Relaxed point defects in Ca2ScSbN4 (P2/c)

Each is one defect in a periodic cell, named by the atoms that it adds and removes. Nearby atoms may have rearranged, and its site needn't be the most stable one. Unless it was free, the lattice is the bulk crystal's, which may come from another functional.

Sc in place of one N atom (Ca24N47Sb12Sc13, charge +3, atomic moments summing to 0.7 μB), loosely relaxed in r2SCAN+rVV10:
96
Lattice="9.7642 0 5.515 7.7485 -6.5427 -5.2072 7.7485 6.5427 -5.2072" pbc="T T T"
Sb 15.042 0.895 -9.006
N 13.328 0.778 -7.76
N 15.789 -0.786 -7.738
N 13.218 -2.444 -7.63
Ca 11.173 0.843 -6.482
Ca 11.136 4.081 -6.469
Ca 11.136 -2.471 -6.441
Sb 14.063 -0.853 -6.407
Ca 16.995 0.844 -6.361
Sc 14.065 2.491 -6.408
Sb 19.895 -0.842 -6.312
N 9.038 -2.391 -5.253
N 14.91 -2.402 -5.154
N 9.02 0.753 -5.201
N 12.348 -0.765 -5.094
N 14.822 0.778 -5.117
N 9.036 3.947 -5.14
N 12.301 -4.123 -4.988
N 18.179 -0.76 -4.981
N 20.671 0.77 -4.992
N 12.28 2.422 -5.04
N 18.133 2.432 -4.911
Sb 7.29 0.844 -3.875
Ca 10.224 -4.012 -3.765
Sc 7.268 -2.455 -3.813
Sc 13.12 -2.483 -3.772
Ca 10.197 -0.833 -3.823
Sb 13.102 0.862 -3.791
Ca 10.199 2.43 -3.795
Sc 7.199 3.966 -3.769
Sc 13.105 4.057 -3.783
Ca 10.183 5.675 -3.796
Ca 16.004 -4.04 -3.744
Sc 18.952 -2.434 -3.701
Ca 16.011 -0.789 -3.745
Sb 18.956 0.876 -3.673
Ca 16.017 2.458 -3.729
Ca 21.83 -0.848 -3.575
N 8.119 -4.089 -2.573
N 5.65 0.764 -2.589
N 8.101 2.394 -2.568
N 13.955 -4.137 -2.48
N 5.497 -2.405 -2.467
N 8.07 -0.79 -2.546
N 13.875 -0.765 -2.47
N 13.917 2.404 -2.529
N 11.376 -5.777 -2.442
N 11.33 -2.422 -2.391
N 11.385 0.745 -2.438
N 19.778 2.435 -2.394
N 11.325 4.149 -2.395
N 13.877 5.778 -2.424
N 17.101 -2.307 -2.314
N 19.691 -0.755 -2.334
N 17.228 0.775 -2.336
N 17.097 4.012 -2.262
Ca 3.948 0.838 -1.282
Sb 6.391 -0.905 -1.191
Sb 12.164 -0.879 -1.187
Ca 9.2 0.823 -1.199
Sc 6.395 2.534 -1.178
Sc 12.151 2.517 -1.183
Ca 9.25 4.093 -1.172
Sc 12.162 -4.065 -1.099
Ca 9.259 -2.473 -1.138
Ca 14.985 -2.427 -1.092
Ca 15.065 0.834 -1.082
Ca 14.954 3.99 -1.07
Ca 15.089 -5.73 -1.02
Sc 17.758 -3.654 -1.02
Sb 17.992 -0.768 -1.012
Sc 17.99 2.363 -0.995
Sb 17.685 5.221 -0.753
N 7.171 -2.41 0.073
N 12.961 -2.4 0.135
N 4.595 -0.791 0.147
N 7.085 0.752 0.122
N 12.937 0.792 0.132
N 10.418 -0.767 0.196
N 10.353 2.452 0.214
N 12.933 4.112 0.166
N 16.291 -0.761 0.306
N 16.197 -4.099 0.378
N 16.193 2.372 0.399
N 16.056 5.579 0.395
Sb 11.183 0.871 1.214
Ca 8.289 -0.819 1.542
Ca 14.162 -0.829 1.54
Sb 5.384 0.851 1.494
Ca 14.123 -4.063 1.601
Sc 11.232 -2.487 1.554
Ca 14.094 2.476 1.592
N 12.13 -0.697 2.793
N 9.517 0.931 2.824
N 12.018 2.431 2.889
Sc 11.254 0.745 3.817

Sc in place of one N atom (Ca24N47Sb12Sc13, charge +1, atomic moments summing to 0.8 μB), loosely relaxed in r2SCAN+rVV10:
96
Lattice="9.7642 0 5.515 7.7485 -6.5427 -5.2072 7.7485 6.5427 -5.2072" pbc="T T T"
Sb 15.077 0.946 -9.011
N 13.344 0.791 -7.758
N 15.799 -0.813 -7.697
N 13.211 -2.443 -7.617
Ca 11.174 0.845 -6.48
Ca 11.141 -2.448 -6.407
Sb 14.083 -0.857 -6.413
Ca 16.995 0.842 -6.355
Sc 14.085 2.503 -6.409
Ca 11.143 4.061 -6.443
Sb 19.891 -0.844 -6.304
N 9.025 -2.37 -5.214
N 9.017 0.751 -5.199
N 14.905 -2.414 -5.146
N 12.36 -0.75 -5.095
N 14.84 0.78 -5.109
N 9.028 3.901 -5.101
N 12.309 -4.141 -4.985
N 18.185 -0.771 -4.97
N 20.662 0.767 -4.978
N 12.287 2.418 -5.031
N 18.134 2.421 -4.912
Sb 7.264 0.846 -3.871
Ca 10.205 -4.019 -3.781
Sc 13.131 -2.504 -3.782
Sc 7.251 -2.45 -3.816
Ca 10.183 -0.831 -3.82
Sb 13.116 0.865 -3.807
Ca 10.192 2.421 -3.789
Sc 7.196 3.979 -3.768
Sc 13.122 4.071 -3.786
Ca 10.16 5.68 -3.81
Ca 16.018 -4.049 -3.727
Ca 16.031 -0.807 -3.744
Sb 18.952 0.873 -3.66
Ca 16.042 2.476 -3.723
Sc 18.97 -2.465 -3.644
Ca 21.847 -0.849 -3.568
N 5.607 0.769 -2.564
N 8.079 2.384 -2.566
N 13.935 -4.132 -2.48
N 8.126 -4.046 -2.527
N 8.043 -0.769 -2.546
N 13.898 -0.778 -2.5
N 11.4 0.738 -2.46
N 13.935 2.417 -2.547
N 11.364 -5.78 -2.444
N 5.502 -2.401 -2.442
N 11.325 -2.44 -2.426
N 19.774 2.416 -2.39
N 11.325 4.162 -2.411
N 13.871 5.779 -2.405
N 17.126 -2.322 -2.297
N 19.7 -0.748 -2.33
N 17.226 0.767 -2.331
N 17.121 4.023 -2.243
Sb 12.185 -0.914 -1.252
Ca 3.847 0.83 -1.26
Sb 6.371 -0.888 -1.181
Ca 9.163 0.825 -1.228
Sc 6.371 2.522 -1.176
Sc 12.172 2.545 -1.222
Ca 9.243 4.095 -1.176
Sc 12.155 -4.067 -1.095
Ca 9.25 -2.473 -1.14
Ca 15.009 -2.438 -1.091
Ca 15.081 0.836 -1.104
Ca 14.984 3.998 -1.058
Ca 15.082 -5.715 -0.977
Sc 17.77 -3.721 -0.979
Sb 17.993 -0.787 -0.998
Sc 17.989 2.382 -0.975
Sb 17.735 5.257 -0.706
N 12.984 0.786 0.027
N 7.173 -2.388 0.092
N 12.963 -2.4 0.098
N 10.42 -0.794 0.082
N 7.092 0.752 0.133
N 10.344 2.479 0.123
N 4.602 -0.779 0.164
N 12.94 4.103 0.17
N 16.282 -0.741 0.31
N 16.141 -3.991 0.405
N 16.172 2.363 0.408
N 16.059 5.54 0.408
Sb 11.202 0.869 0.999
Ca 14.162 -0.832 1.533
Sb 5.386 0.849 1.504
Ca 14.12 -4.046 1.616
Sc 11.263 -2.461 1.592
Ca 8.318 -0.789 1.583
Ca 14.073 2.47 1.616
N 12.238 -0.896 2.808
N 9.295 0.987 2.948
N 12.049 2.528 3.007
Sc 11.213 0.679 3.493

Sc in place of one N atom (Ca24N47Sb12Sc13, charge +5, atomic moments summing to 0.5 μB), loosely relaxed in r2SCAN+rVV10:
96
Lattice="9.7642 0 5.515 7.7485 -6.5427 -5.2072 7.7485 6.5427 -5.2072" pbc="T T T"
Sb 14.96 0.894 -8.956
N 15.779 -0.751 -7.78
N 13.237 -2.423 -7.669
N 13.282 0.769 -7.749
Ca 11.166 0.829 -6.481
Ca 11.158 4.053 -6.454
Ca 11.148 -2.468 -6.447
Sb 14.048 -0.859 -6.397
Ca 16.998 0.835 -6.371
Sc 14.052 2.487 -6.397
Sb 19.901 -0.846 -6.318
N 9.036 -2.403 -5.268
N 14.91 -2.409 -5.162
N 9.018 0.771 -5.205
N 9.033 4.088 -5.236
N 12.339 -0.777 -5.091
N 14.809 0.764 -5.129
N 12.292 -4.123 -5.002
N 18.178 -0.771 -4.988
N 20.67 0.764 -4.993
N 12.281 2.412 -5.033
N 18.132 2.414 -4.923
Sb 7.299 0.86 -3.888
Sc 13.115 -2.478 -3.773
Sc 7.267 -2.432 -3.802
Ca 10.2 -0.826 -3.821
Sb 13.094 0.855 -3.78
Ca 15.996 2.423 -3.753
Ca 10.206 2.451 -3.811
Sc 7.237 4.002 -3.814
Sc 13.109 4.045 -3.774
Ca 10.224 5.684 -3.787
Ca 15.992 -4.052 -3.737
Ca 10.237 -3.997 -3.749
Sc 18.942 -2.416 -3.718
Ca 16 -0.793 -3.748
Sb 18.958 0.858 -3.681
Ca 21.841 -0.845 -3.599
N 8.109 -4.116 -2.595
N 5.664 0.775 -2.612
N 8.118 2.426 -2.606
N 13.955 -4.129 -2.483
N 5.498 -2.402 -2.469
N 8.081 -0.789 -2.543
N 13.864 -0.762 -2.46
N 13.916 2.397 -2.513
N 11.385 -5.772 -2.442
N 11.328 -2.417 -2.378
N 11.381 0.754 -2.424
N 19.767 2.42 -2.396
N 17.066 3.989 -2.351
N 11.324 4.139 -2.387
N 13.885 5.776 -2.424
N 17.083 -2.316 -2.319
N 19.691 -0.775 -2.339
N 17.227 0.769 -2.341
Ca 4.011 0.806 -1.274
Sb 6.41 -0.914 -1.192
Sb 12.155 -0.876 -1.169
Ca 9.213 0.832 -1.202
Sc 6.407 2.543 -1.202
Sc 12.153 2.506 -1.17
Ca 9.248 4.095 -1.173
Sc 12.16 -4.072 -1.11
Ca 9.259 -2.478 -1.137
Ca 14.961 -2.408 -1.09
Ca 15.06 0.831 -1.071
Ca 14.957 3.995 -1.087
Ca 15.053 -5.711 -1.018
Sc 17.711 -3.629 -1.007
Sb 17.992 -0.764 -1.019
Sc 17.987 2.344 -1.019
Sb 17.719 5.238 -0.989
N 7.171 -2.428 0.063
N 7.09 0.766 0.11
N 12.952 -2.397 0.158
N 4.621 -0.802 0.157
N 10.416 -0.765 0.242
N 12.927 0.774 0.188
N 12.946 4.115 0.167
N 16.291 -0.763 0.31
N 10.343 2.433 0.268
N 16.222 5.703 0.33
N 16.218 -4.136 0.415
N 16.209 2.406 0.373
Sb 11.182 0.865 1.271
Sc 11.213 -2.552 1.513
Ca 8.251 -0.83 1.502
Sb 5.388 0.852 1.492
Ca 14.106 -4.059 1.606
Ca 14.138 -0.836 1.575
Ca 14.121 2.484 1.584
N 12.009 2.379 2.865
N 11.999 -0.739 2.994
N 9.542 0.792 3.02
Sc 11.324 0.872 3.952

Sc in place of one N atom (Ca24N47Sb12Sc13, charge -1, atomic moments summing to 0.5 μB), loosely relaxed in r2SCAN+rVV10:
96
Lattice="9.7642 0 5.515 7.7485 -6.5427 -5.2072 7.7485 6.5427 -5.2072" pbc="T T T"
Sb 15.054 0.975 -9.008
N 15.791 -0.851 -7.663
N 13.319 0.797 -7.733
N 13.203 -2.448 -7.605
Ca 11.17 0.843 -6.476
Ca 11.133 -2.453 -6.401
Sb 14.089 -0.866 -6.409
Ca 16.993 0.835 -6.365
Sc 14.09 2.507 -6.41
Ca 11.148 4.055 -6.418
Sb 19.886 -0.847 -6.306
N 9.024 -2.348 -5.201
N 9.02 0.756 -5.199
N 14.91 -2.423 -5.135
N 12.364 -0.751 -5.093
N 14.848 0.779 -5.107
N 9.013 3.906 -5.098
N 12.343 -4.142 -4.987
N 18.185 -0.771 -4.974
N 20.656 0.768 -4.966
N 12.292 2.416 -5.025
N 18.133 2.407 -4.921
Sb 7.258 0.847 -3.874
Ca 10.207 -4.042 -3.821
Sc 13.139 -2.519 -3.784
Sc 7.25 -2.448 -3.825
Ca 10.182 -0.834 -3.816
Sb 13.122 0.865 -3.811
Ca 10.186 2.433 -3.79
Sc 7.179 3.987 -3.769
Sc 13.128 4.078 -3.783
Ca 10.126 5.714 -3.844
Ca 16.035 -4.056 -3.708
Ca 16.041 -0.813 -3.749
Sb 18.948 0.874 -3.66
Ca 16.056 2.49 -3.726
Sc 18.972 -2.49 -3.624
Ca 21.843 -0.86 -3.566
N 5.604 0.77 -2.56
N 8.075 2.375 -2.574
N 13.946 2.412 -2.563
N 13.928 -4.136 -2.473
N 8.13 -4.035 -2.518
N 8.04 -0.762 -2.545
N 13.907 -0.785 -2.515
N 11.405 0.739 -2.482
N 11.368 -5.785 -2.442
N 11.328 -2.453 -2.447
N 5.515 -2.399 -2.42
N 19.767 2.403 -2.385
N 11.329 4.176 -2.435
N 13.875 5.783 -2.398
N 17.132 -2.314 -2.293
N 19.702 -0.745 -2.331
N 17.224 0.767 -2.333
N 17.127 4.034 -2.244
Sb 12.193 -0.925 -1.269
Sb 6.377 -0.883 -1.172
Ca 3.812 0.824 -1.238
Ca 9.162 0.825 -1.24
Sc 6.369 2.515 -1.174
Sc 12.165 2.549 -1.231
Ca 9.243 4.096 -1.185
Sc 12.15 -4.062 -1.09
Ca 9.257 -2.482 -1.146
Ca 15.022 -2.444 -1.09
Ca 15.088 0.83 -1.116
Ca 14.983 3.979 -1.069
Sc 17.771 -3.757 -0.981
Sb 17.998 -0.795 -0.994
Sc 17.989 2.399 -0.975
Ca 15.064 -5.71 -0.93
Sb 17.72 5.301 -0.691
N 10.436 -0.816 0.017
N 13 0.775 -0.026
N 7.193 -2.378 0.105
N 12.973 -2.404 0.085
N 7.116 0.754 0.142
N 10.342 2.49 0.063
N 4.638 -0.777 0.173
N 12.934 4.098 0.158
N 16.284 -0.731 0.309
N 16.1 -3.922 0.435
N 16.169 2.348 0.404
N 16.005 5.452 0.392
Sb 11.205 0.863 0.946
Ca 14.16 -0.836 1.541
Sb 5.397 0.848 1.507
Ca 14.11 -4.026 1.633
Sc 11.287 -2.427 1.624
Ca 8.346 -0.754 1.614
Ca 14.059 2.46 1.615
N 12.29 -0.983 2.834
N 12.052 2.577 3.001
N 9.222 1.072 3.072
Sc 11.208 0.671 3.421

Sc in place of one Sb atom (Ca24N48Sb11Sc13, charge -2), loosely relaxed in r2SCAN+rVV10:
96
Lattice="9.7642 0 5.515 7.7485 -6.5427 -5.2072 7.7485 6.5427 -5.2072" pbc="T T T"
Sc 15.02 0.86 -9.088
N 13.222 -2.425 -7.702
N 15.819 -0.838 -7.724
N 13.234 0.769 -7.692
Ca 11.144 -2.472 -6.487
Sb 14.073 -0.837 -6.472
Ca 11.143 0.828 -6.467
Sc 14.087 2.461 -6.479
Ca 11.149 4.07 -6.484
Ca 16.966 0.831 -6.403
Sb 19.904 -0.859 -6.334
N 9.056 -5.771 -5.276
N 9.064 -2.409 -5.278
N 9.068 4.121 -5.271
N 14.885 -2.427 -5.152
N 8.994 0.768 -5.213
N 12.339 -0.778 -5.082
N 14.831 0.772 -5.102
N 12.277 -4.132 -5.042
N 18.187 -0.764 -4.999
N 20.667 0.767 -5.009
N 12.264 2.418 -5.022
N 18.121 2.406 -4.942
Sc 7.272 -2.545 -3.88
Sb 7.272 0.861 -3.881
Sc 7.272 4.102 -3.881
Ca 10.16 -4.093 -3.838
Sc 13.108 -2.495 -3.789
Ca 10.179 -0.84 -3.825
Sb 13.1 0.855 -3.785
Ca 10.179 2.475 -3.824
Sc 13.11 4.043 -3.791
Ca 10.159 5.723 -3.829
Ca 16.03 -4.073 -3.714
Sc 18.947 -2.499 -3.664
Ca 16.027 -0.832 -3.742
Sb 18.95 0.857 -3.675
Ca 16.026 2.47 -3.741
Ca 21.899 -0.82 -3.629
N 8.11 -4.074 -2.574
N 8.036 -0.755 -2.561
N 8.099 2.402 -2.61
N 13.937 -4.134 -2.512
N 5.477 -2.411 -2.489
N 13.873 -0.761 -2.463
N 5.549 0.765 -2.549
N 13.938 2.406 -2.518
N 13.873 5.782 -2.46
N 11.387 -5.777 -2.445
N 11.323 -2.414 -2.384
N 19.711 -0.768 -2.356
N 11.38 0.766 -2.438
N 19.782 2.413 -2.412
N 11.324 4.129 -2.386
N 17.161 -2.399 -2.306
N 17.225 0.767 -2.346
N 17.171 4.115 -2.304
Ca 3.399 0.827 -1.295
Ca 9.228 -2.46 -1.171
Sb 6.32 -0.866 -1.231
Ca 9.23 0.833 -1.168
Sc 6.318 2.503 -1.229
Ca 9.226 4.065 -1.168
Ca 15.09 -5.711 -1.051
Sc 12.155 -4.049 -1.125
Ca 15.08 -2.458 -1.078
Sb 12.155 -0.858 -1.127
Ca 15.077 0.832 -1.079
Sc 12.154 2.499 -1.125
Ca 15.084 4.066 -1.083
Sc 17.97 -4.081 -0.98
Sb 17.99 -0.865 -1.022
Sc 17.99 2.502 -1.021
N 7.146 -2.397 0.055
N 12.983 -2.411 0.133
N 4.599 -0.77 0.106
N 7.081 0.769 0.099
N 12.983 4.13 0.133
N 10.437 -0.762 0.212
N 12.926 0.768 0.192
N 16.202 -4.074 0.326
N 16.273 -0.758 0.311
N 10.371 2.407 0.271
N 16.239 5.704 0.269
N 16.211 2.401 0.364
Sb 5.356 0.857 1.431
Sc 11.201 -2.496 1.54
Ca 8.283 -0.831 1.49
Sb 11.204 0.856 1.538
Ca 14.149 -4.095 1.589
Ca 14.129 -0.84 1.575
Ca 14.13 2.474 1.575
N 11.971 -0.777 2.831
N 12.047 2.419 2.775
N 9.476 0.769 2.854
Sb 10.236 -0.834 4.221

Sb in place of one Ca atom (Ca23N48Sb13Sc12, charge +3), loosely relaxed in r2SCAN+rVV10:
96
Lattice="9.7642 0 5.515 7.7485 -6.5427 -5.2072 7.7485 6.5427 -5.2072" pbc="T T T"
Sb 15.028 0.867 -9.104
N 15.803 -0.773 -7.784
N 13.297 0.754 -7.757
N 13.238 -2.413 -7.709
Ca 11.174 -2.471 -6.493
Sb 14.125 -0.868 -6.519
Ca 11.158 0.835 -6.499
Ca 11.139 4.07 -6.493
Ca 16.984 0.828 -6.383
Sc 14.057 2.48 -6.433
Sb 19.895 -0.859 -6.336
N 9.06 4.13 -5.28
N 8.997 -5.771 -5.217
N 14.845 -2.379 -5.175
N 9.189 -2.273 -5.151
N 9.121 0.652 -5.099
N 14.769 0.715 -5.129
N 12.283 -4.139 -5.044
N 12.104 -0.762 -4.957
N 18.185 -0.763 -4.984
N 20.66 0.792 -5.02
N 12.278 2.41 -5.046
N 18.102 2.413 -4.946
Sc 7.271 -2.492 -3.858
Sb 7.291 0.85 -3.864
Sc 7.29 4.037 -3.895
Ca 10.187 -4.105 -3.829
Sc 13.104 -2.493 -3.8
Sb 10.192 -0.841 -3.833
Sb 13.08 0.849 -3.794
Ca 10.187 2.495 -3.829
Sc 13.087 4.038 -3.761
Ca 10.189 5.707 -3.831
Ca 16.021 -4.072 -3.719
Sc 18.954 -2.49 -3.659
Ca 16.025 -0.833 -3.715
Sb 18.946 0.861 -3.669
Ca 16.011 2.459 -3.725
Ca 21.858 -0.832 -3.641
N 8.269 -0.759 -2.704
N 8.094 -4.136 -2.613
N 11.252 0.651 -2.553
N 8.1 2.411 -2.609
N 13.903 -4.1 -2.509
N 5.527 -2.383 -2.486
N 11.182 -2.274 -2.508
N 13.83 -0.762 -2.462
N 5.606 0.712 -2.529
N 13.89 2.376 -2.514
N 13.866 5.78 -2.454
N 11.375 -5.772 -2.438
N 19.715 -0.765 -2.352
N 19.778 2.422 -2.417
N 11.313 4.128 -2.381
N 17.241 0.768 -2.305
N 17.156 4.111 -2.28
N 17.192 -2.419 -2.237
Ca 3.391 0.826 -1.274
Ca 9.202 -2.471 -1.166
Ca 9.213 0.836 -1.156
Sc 6.317 2.48 -1.228
Ca 9.238 4.07 -1.165
Ca 15.067 -5.705 -1.07
Sc 12.142 -4.098 -1.103
Ca 15.071 -2.462 -1.071
Sb 6.256 -0.87 -1.148
Sb 12.144 -0.845 -1.107
Ca 15.068 0.828 -1.069
Sc 12.143 2.536 -1.096
Ca 15.069 4.077 -1.072
Sc 17.997 -4.099 -1.042
Sb 17.998 -0.844 -1.039
Sc 17.994 2.536 -1.049
N 7.135 -2.411 0.048
N 12.948 -2.418 0.094
N 4.578 -0.774 0.123
N 7.076 0.759 0.102
N 12.98 4.111 0.134
N 10.426 -0.766 0.207
N 12.893 0.77 0.164
N 16.311 -0.763 0.317
N 10.363 2.419 0.276
N 16.277 5.778 0.308
N 16.238 -4.104 0.369
N 16.251 2.377 0.371
Sc 11.186 -2.489 1.518
Ca 8.281 -0.833 1.495
Sb 5.345 0.869 1.451
Sb 11.189 0.86 1.532
Ca 14.117 -4.072 1.577
Ca 14.115 -0.833 1.569
Ca 14.127 2.459 1.582
N 11.957 -0.762 2.839
N 12.039 2.414 2.804
N 9.476 0.791 2.879
Sb 10.247 -0.859 4.188

Sb in place of one Ca atom (Ca23N48Sb13Sc12, charge +1), loosely relaxed in r2SCAN+rVV10:
96
Lattice="9.7642 0 5.515 7.7485 -6.5427 -5.2072 7.7485 6.5427 -5.2072" pbc="T T T"
Sb 14.994 0.825 -9.111
N 15.786 -0.758 -7.779
N 13.308 0.772 -7.757
N 13.236 -2.414 -7.696
Ca 11.152 -2.457 -6.493
Ca 11.152 0.838 -6.49
Ca 11.141 4.083 -6.484
Sb 14.072 -0.856 -6.435
Ca 17.005 0.834 -6.402
Sc 14.059 2.5 -6.424
Sb 19.915 -0.879 -6.318
N 8.929 -5.835 -5.265
N 9.054 4.12 -5.274
N 9.115 -2.5 -5.191
N 14.898 -2.408 -5.17
N 8.99 0.756 -5.226
N 12.347 -0.767 -5.1
N 14.837 0.768 -5.118
N 12.298 -4.125 -5.032
N 18.187 -0.771 -4.988
N 20.674 0.768 -4.998
N 12.283 2.412 -5.046
N 18.121 2.413 -4.95
Sc 7.267 -2.497 -3.876
Sb 7.27 0.858 -3.876
Sc 7.274 4.048 -3.887
Sb 10.198 -3.954 -3.821
Sc 13.117 -2.497 -3.784
Ca 10.191 -0.804 -3.832
Sb 13.111 0.858 -3.788
Ca 10.189 2.482 -3.832
Sc 13.108 4.05 -3.775
Ca 10.189 5.749 -3.835
Ca 16.029 -4.071 -3.732
Sc 18.95 -2.498 -3.669
Ca 16.028 -0.832 -3.735
Sb 18.952 0.864 -3.688
Ca 16.027 2.467 -3.733
Ca 21.867 -0.838 -3.622
N 8.11 -4.124 -2.633
N 8.036 -0.765 -2.566
N 8.101 2.411 -2.615
N 13.941 -4.13 -2.515
N 11.251 -2.52 -2.492
N 5.482 -2.415 -2.496
N 13.854 -0.777 -2.451
N 5.546 0.762 -2.544
N 13.936 2.404 -2.516
N 13.898 5.757 -2.459
N 11.439 -5.812 -2.417
N 11.392 0.753 -2.435
N 19.776 2.419 -2.419
N 11.324 4.125 -2.393
N 17.18 -2.404 -2.255
N 19.709 -0.765 -2.341
N 17.222 0.771 -2.347
N 17.159 4.124 -2.295
Ca 3.378 0.839 -1.252
Ca 9.234 -2.458 -1.163
Sb 6.313 -0.858 -1.231
Ca 9.23 0.838 -1.172
Sc 6.327 2.502 -1.239
Ca 9.239 4.082 -1.18
Ca 15.074 -5.717 -1.075
Sc 12.158 -4.076 -1.126
Ca 15.074 -2.482 -1.073
Sb 12.176 -0.8 -1.09
Sb 17.974 -0.806 -1.057
Ca 15.075 0.835 -1.072
Sc 12.151 2.5 -1.127
Ca 15.071 4.062 -1.074
Sc 17.994 -4.076 -1.019
Sc 17.994 2.497 -1.02
N 7.143 -2.414 0.03
N 12.963 -2.406 0.1
N 4.597 -0.762 0.112
N 7.079 0.773 0.092
N 12.984 4.125 0.145
N 10.439 -0.771 0.192
N 12.92 0.771 0.201
N 16.289 -0.779 0.305
N 10.374 2.416 0.272
N 16.238 5.75 0.307
N 16.209 -4.133 0.37
N 16.21 2.404 0.37
Sb 5.391 0.832 1.441
Sc 11.196 -2.499 1.526
Ca 8.279 -0.836 1.47
Sb 11.188 0.866 1.55
Ca 14.123 -4.074 1.585
Ca 14.116 -0.835 1.587
Ca 14.12 2.465 1.588
N 11.963 -0.763 2.837
N 9.456 0.774 2.843
N 12.028 2.414 2.809
Sb 10.229 -0.879 4.169

Sb in place of one Ca atom (Ca23N48Sb13Sc12, charge +2, atomic moments summing to 0.8 μB), loosely relaxed in r2SCAN+rVV10:
96
Lattice="9.7642 0 5.515 7.7485 -6.5427 -5.2072 7.7485 6.5427 -5.2072" pbc="T T T"
Sb 15.008 0.826 -9.107
N 15.788 -0.765 -7.774
N 13.322 0.785 -7.758
N 13.233 -2.416 -7.697
Ca 11.142 -2.457 -6.496
Ca 11.152 0.839 -6.491
Ca 11.146 4.08 -6.486
Sb 14.069 -0.858 -6.441
Ca 17.007 0.827 -6.395
Sc 14.053 2.497 -6.409
Sb 19.914 -0.887 -6.308
N 9.056 4.124 -5.279
N 8.972 -5.787 -5.213
N 14.878 -2.424 -5.166
N 8.995 0.751 -5.228
N 9.164 -2.578 -5.139
N 12.348 -0.761 -5.102
N 14.835 0.764 -5.118
N 12.292 2.412 -5.051
N 12.194 -4.138 -4.998
N 18.185 -0.772 -4.99
N 20.663 0.763 -5.014
N 18.118 2.414 -4.95
Sc 7.274 -2.488 -3.881
Sb 7.271 0.856 -3.874
Sc 7.273 4.051 -3.885
Sb 10.193 -3.979 -3.828
Sc 13.109 -2.487 -3.781
Ca 10.191 -0.823 -3.832
Sb 13.108 0.856 -3.784
Ca 10.19 2.479 -3.832
Sc 13.108 4.053 -3.776
Ca 10.191 5.73 -3.834
Ca 16.02 -4.073 -3.729
Sc 18.951 -2.5 -3.671
Ca 16.029 -0.834 -3.742
Sb 18.95 0.875 -3.695
Ca 16.024 2.467 -3.737
Ca 21.871 -0.833 -3.621
N 8.204 -4.139 -2.671
N 8.037 -0.759 -2.562
N 8.093 2.413 -2.61
N 11.395 -5.769 -2.463
N 13.933 -4.129 -2.522
N 11.211 -2.584 -2.533
N 5.504 -2.428 -2.5
N 5.543 0.762 -2.543
N 13.933 2.404 -2.515
N 13.874 5.77 -2.457
N 13.842 -0.787 -2.449
N 11.385 0.749 -2.431
N 17.212 0.777 -2.355
N 19.779 2.418 -2.423
N 11.322 4.126 -2.388
N 19.709 -0.762 -2.343
N 17.156 4.124 -2.301
N 17.19 -2.393 -2.243
Ca 3.376 0.829 -1.266
Sc 6.328 2.498 -1.253
Ca 9.241 -2.457 -1.166
Sb 6.316 -0.857 -1.228
Ca 9.227 0.839 -1.169
Ca 9.235 4.079 -1.178
Ca 15.071 -5.711 -1.074
Sc 12.147 -4.063 -1.135
Ca 15.074 -2.489 -1.074
Sb 12.191 -0.764 -1.065
Sb 17.961 -0.77 -1.083
Ca 15.075 0.838 -1.073
Sc 12.153 2.506 -1.124
Ca 15.073 4.065 -1.075
Sc 17.998 -4.067 -1.015
Sc 17.993 2.504 -1.025
N 7.145 -2.413 0.031
N 12.956 -2.393 0.091
N 4.597 -0.766 0.108
N 7.058 0.787 0.097
N 12.988 4.126 0.149
N 10.441 -0.766 0.195
N 12.931 0.779 0.211
N 16.308 -0.789 0.301
N 10.371 2.415 0.277
N 16.268 5.766 0.306
N 16.216 -4.132 0.377
N 16.214 2.402 0.369
Sb 5.372 0.831 1.445
Sc 11.195 -2.501 1.525
Ca 8.277 -0.831 1.471
Ca 14.127 -4.074 1.581
Ca 14.12 -0.836 1.592
Sb 11.191 0.877 1.556
Ca 14.122 2.466 1.588
N 11.964 -0.766 2.837
N 12.031 2.416 2.806
N 9.472 0.768 2.863
Sb 10.233 -0.888 4.158
